Relaxed crystal structures

Cs8Pb7ZnO12 (R3), relaxed in r2SCAN+rVV10:
{"group": "R3", "cell": {"a": 12.675, "c": 15.639}, "sites": [["Zn", "3a", 0, 0, 0.1839], ["Pb", "3a", 0, 0, 0.7386], ["Pb", "9b", 0.0063, 0.5115, 0.2532], ["Pb", "9b", 0.0117, 0.5145, 0.7562], ["Cs", "3a", 0, 0, 0.985], ["Cs", "3a", 0, 0, 0.5042], ["Cs", "9b", 0.1585, 0.8258, 0.3324], ["Cs", "9b", 0.1655, 0.8239, 0.8352], ["O", "9b", 0.0884, 0.9177, 0.1782], ["O", "9b", 0.0913, 0.9214, 0.6687], ["O", "9b", 0.9052, 0.5717, 0.3332], ["O", "9b", 0.9123, 0.5803, 0.8321]]}

Cs7Pb7O9(BO3) (R3), relaxed in r2SCAN+rVV10:
{"group": "R3", "cell": {"a": 12.43, "c": 15.54}, "sites": [["B", "3a", 0, 0, 0.1709], ["Pb", "3a", 0, 0, 0.7405], ["Pb", "9b", 0.0059, 0.5148, 0.2497], ["Pb", "9b", 0.034, 0.5203, 0.7552], ["Cs", "3a", 0, 0, 0.5043], ["Cs", "9b", 0.1543, 0.8333, 0.3322], ["Cs", "9b", 0.1649, 0.8301, 0.8351], ["O", "9b", 0.0594, 0.9302, 0.1743], ["O", "9b", 0.0997, 0.9278, 0.668], ["O", "9b", 0.9187, 0.5862, 0.3327], ["O", "9b", 0.924, 0.573, 0.8349]]}

Pb5SnO8 (P2/m), relaxed in r2SCAN+rVV10:
{"group": "P2/m", "cell": {"a": 8.355, "b": 6.451, "c": 9.169, "beta": 89.9}, "sites": [["Sn", "2j", 0.5, 0.2491, 0], ["Pb", "2k", 0, 0.2489, 0.5], ["Pb", "2m", 0.1526, 0, 0.1536], ["Pb", "2m", 0.3566, 0, 0.6592], ["Pb", "2n", 0.128, 0.5, 0.8328], ["Pb", "2n", 0.3776, 0.5, 0.3254], ["O", "4o", 0.1751, 0.2499, 0.6722], ["O", "4o", 0.3346, 0.2493, 0.1641], ["O", "2m", 0.6309, 0, 0.0892], ["O", "2m", 0.8538, 0, 0.5936], ["O", "2n", 0.1036, 0.5, 0.3695], ["O", "2n", 0.3992, 0.5, 0.8849]]}

Pb5TiO8 (Cccm), relaxed in r2SCAN+rVV10:
{"group": "Cccm", "cell": {"a": 12.351, "b": 12.365, "c": 6.258}, "sites": [["Pb", "4a", 0, 0, 0.25], ["Pb", "8l", 0.0999, 0.2507, 0], ["Pb", "8l", 0.2341, 0.5985, 0], ["Ti", "4b", 0, 0.5, 0.25], ["O", "8g", 0.3432, 0, 0.25], ["O", "8h", 0, 0.1748, 0.25], ["O", "8l", 0.0131, 0.6026, 0], ["O", "8l", 0.1211, 0.0211, 0]]}

Pb5HfO8 (P2/m), relaxed in r2SCAN+rVV10:
{"group": "P2/m", "cell": {"a": 8.397, "b": 6.461, "c": 9.221, "beta": 90.52}, "sites": [["Hf", "2j", 0.5, 0.2491, 0], ["Pb", "2k", 0, 0.249, 0.5], ["Pb", "2m", 0.1521, 0, 0.1586], ["Pb", "2m", 0.3549, 0, 0.6597], ["Pb", "2n", 0.1294, 0.5, 0.8319], ["Pb", "2n", 0.3724, 0.5, 0.3257], ["O", "4o", 0.1742, 0.2496, 0.6722], ["O", "4o", 0.3332, 0.2491, 0.1649], ["O", "2m", 0.6288, 0, 0.0902], ["O", "2m", 0.8539, 0, 0.591], ["O", "2n", 0.1023, 0.5, 0.3708], ["O", "2n", 0.3988, 0.5, 0.8857]]}

Pb5SnO8 (P21212), relaxed in r2SCAN+rVV10:
{"group": "P2_12_12", "cell": {"a": 9.254, "b": 8.216, "c": 6.481}, "sites": [["Sn", "2b", 0, 0.5, 0.2483], ["Pb", "2b", 0, 0.5, 0.7507], ["Pb", "4c", 0.1599, 0.1447, 0.0009], ["Pb", "4c", 0.8265, 0.1194, 0.504], ["O", "4c", 0.6653, 0.1686, 0.7512], ["O", "4c", 0.6723, 0.172, 0.25], ["O", "4c", 0.0903, 0.64, 0.0105], ["O", "4c", 0.3805, 0.1049, 0.5112]]}

Pb5HfO8 (P21212), relaxed in r2SCAN+rVV10:
{"group": "P2_12_12", "cell": {"a": 9.338, "b": 8.206, "c": 6.5}, "sites": [["Hf", "2b", 0, 0.5, 0.2478], ["Pb", "2b", 0, 0.5, 0.7506], ["Pb", "4c", 0.1637, 0.1441, 0.002], ["Pb", "4c", 0.8255, 0.1206, 0.506], ["O", "4c", 0.666, 0.1691, 0.7521], ["O", "4c", 0.6711, 0.1703, 0.2501], ["O", "4c", 0.0907, 0.641, 0.0107], ["O", "4c", 0.3815, 0.1069, 0.5116]]}

Pb5SnO8 (P2/m), relaxed in r2SCAN+rVV10:
{"group": "P2/m", "cell": {"a": 6.812, "b": 3.358, "c": 9.791, "beta": 90.57}, "sites": [["Sn", "1a", 0, 0, 0], ["Pb", "1g", 0.5, 0, 0.5], ["Pb", "2n", 0.006, 0.5, 0.3088], ["Pb", "2n", 0.5014, 0.5, 0.1823], ["O", "2n", 0.1566, 0.5, 0.0824], ["O", "2n", 0.6626, 0.5, 0.4084], ["O", "2m", 0.348, 0, 0.3044], ["O", "2m", 0.8555, 0, 0.1824]]}
